Relaxed surfaces of MoWS4 (Pmm2)

Miller indices refer to the conventional cell with roughly a = 3.2 Å, b = 6.8 Å, c = 5.5 Å. A slab's termination, or an adsorbate's site, needn't be the most stable one. Unless it was free, the lattice is the bulk crystal's, which may come from another functional.

A (010) slab (2 Mo, 8 S and 2 W atoms), relaxed in r2SCAN+rVV10:
12
Lattice="3.1705 0 0 0 5.4922 0 0 0 24.6809" pbc="T T F"
S 1.585 0.919 7.37
S 0 3.659 7.372
Mo 0 0.006 8.93
W 1.585 2.74 8.93
S 1.585 0.919 10.491
S 0 3.659 10.488
S 1.585 0.919 14.19
S 0 3.659 14.193
Mo 0 0.006 15.751
W 1.585 2.74 15.751
S 1.585 0.919 17.311
S 0 3.659 17.308
